Relaxed structures: Cmc21 Ca3Ti2O7(100) on I41/a SrWO4(001)

1 cell of Ca3Ti2O7(100) on 1 of SrWO4(001), with [001] along [100]; the film is strained by +0.1% and −0.5% in the plane and +0.2% along its normal. The learned potential PET-MAD placed the film on the substrate, for up to three pairs of terminations. DFT then relaxed up to 6 Å on each side of the interface, with the rest of the substrate held and the rest of the film rigid, and the same atoms of each slab alone.

The interface (12 Ca, 56 O, 7 Sr, 8 Ti and 7 W atoms), relaxed in r2SCAN+rVV10:
90
Lattice="5.4062 0 0 0 5.4062 0 0 0 51.84" pbc="T T F"
O 4.549 1.18 6.56
O 0.85 4.234 6.559
Sr 2.697 2.704 7.511
W 5.401 0.002 7.559
O 1.288 0.875 8.478
O 4.111 4.533 8.476
O 4.134 1.89 9.465
O 1.267 3.517 9.466
Sr 2.701 0 10.439
W 5.404 2.703 10.428
O 0.777 1.449 11.426
O 4.627 3.958 11.427
O 3.48 1.431 12.426
O 1.926 3.975 12.426
Sr 0 0 13.415
W 2.703 2.703 13.415
O 1.431 1.926 14.403
O 3.975 3.48 14.403
O 3.975 0.777 15.387
O 1.431 4.629 15.387
W 2.703 0 16.375
Sr 0 2.703 16.375
O 1.926 1.272 17.364
O 3.48 4.134 17.364
O 4.629 1.272 18.348
O 0.777 4.134 18.348
W 0 0 19.336
Sr 2.703 2.703 19.336
O 1.272 0.777 20.325
O 4.134 4.629 20.325
O 4.162 1.933 21.287
O 1.267 3.475 21.346
Sr 2.675 0.018 22.292
W 5.378 2.735 22.325
O 0.823 1.537 23.345
O 4.664 4.092 23.255
O 3.578 1.609 23.992
O 2 4.122 24.533
W 2.88 2.712 25.207
Sr 5.401 0.129 25.327
O 4.376 3.219 26.028
O 1.874 1.583 26.152
O 4.915 0.288 27.832
O 2.162 3.773 27.906
Ca 2.547 0.584 28.139
Ca 5.273 3.356 28.129
O 1.167 1.786 29.533
O 3.864 2.209 29.514
Ti 2.363 3.362 29.745
Ti 5.066 0.629 29.767
O 0.717 4.49 30.085
O 3.438 4.927 30.079
Ca 2.13 0.655 31.718
O 5.092 1.041 31.692
O 2.393 2.981 31.701
Ca 4.819 3.371 31.719
O 0.729 4.494 33.333
O 3.438 4.921 33.334
Ti 5.05 0.667 33.626
Ti 2.337 3.375 33.623
O 1.166 1.788 33.856
O 3.86 2.215 33.862
Ca 2.519 0.614 35.345
Ca 5.201 3.418 35.343
O 4.914 0.314 35.536
O 2.201 3.699 35.533
O 2.201 0.996 37.576
O 4.913 3.016 37.573
Ca 5.203 0.716 37.767
Ca 2.519 3.317 37.764
O 3.862 4.919 39.248
O 1.167 4.493 39.25
Ti 2.336 0.673 39.486
Ti 5.05 3.372 39.484
O 0.731 1.792 39.777
O 3.439 2.218 39.776
O 2.392 0.283 41.406
Ca 4.83 0.667 41.394
Ca 2.135 3.364 41.392
O 5.095 3.736 41.405
O 0.69 1.761 43.062
O 3.394 2.258 43.061
Ti 2.357 0.66 43.357
Ti 5.062 3.37 43.359
O 1.199 4.462 43.585
O 3.901 4.961 43.583
Ca 5.254 0.769 45.004
Ca 2.554 3.256 45.008
O 2.176 0.997 45.217
O 4.877 3.021 45.217

The strained slab of Cmc21 Ca3Ti2O7(100) alone (12 Ca, 28 O and 8 Ti atoms), relaxed in r2SCAN+rVV10:
48
Lattice="5.4062 0 0 0 5.4062 0 0 0 30.72" pbc="T T F"
O 4.826 0.353 6.693
O 2.123 3.746 6.693
Ca 2.503 0.593 6.903
Ca 5.205 3.507 6.903
O 1.157 1.791 8.328
O 3.86 2.308 8.327
Ti 5.013 0.701 8.555
Ti 2.309 3.399 8.554
O 0.633 4.501 8.854
O 3.337 5.003 8.855
Ca 2.074 0.695 10.521
O 5.04 1.074 10.502
O 2.337 3.024 10.502
Ca 4.769 3.41 10.518
O 0.675 4.532 12.138
O 3.384 4.96 12.139
Ti 4.997 0.706 12.431
Ti 2.283 3.413 12.428
O 1.113 1.826 12.662
O 3.807 2.254 12.667
Ca 5.148 3.457 14.148
Ca 2.466 0.652 14.15
O 4.861 0.353 14.341
O 2.147 3.737 14.338
O 2.148 1.034 16.381
O 4.86 3.055 16.378
Ca 5.149 0.755 16.572
Ca 2.466 3.356 16.569
O 1.113 4.531 18.055
O 3.808 4.957 18.053
Ti 2.283 0.712 18.291
Ti 4.996 3.411 18.289
O 0.678 1.831 18.582
O 3.386 2.257 18.581
O 2.338 0.322 20.211
Ca 4.777 0.706 20.198
Ca 2.082 3.403 20.197
O 5.041 3.775 20.21
O 0.637 1.8 21.867
O 3.341 2.296 21.866
Ti 2.304 0.699 22.162
Ti 5.009 3.409 22.164
O 1.145 4.501 22.39
O 3.848 4.999 22.388
Ca 5.201 0.808 23.809
Ca 2.501 3.295 23.813
O 2.122 1.036 24.022
O 4.824 3.06 24.021
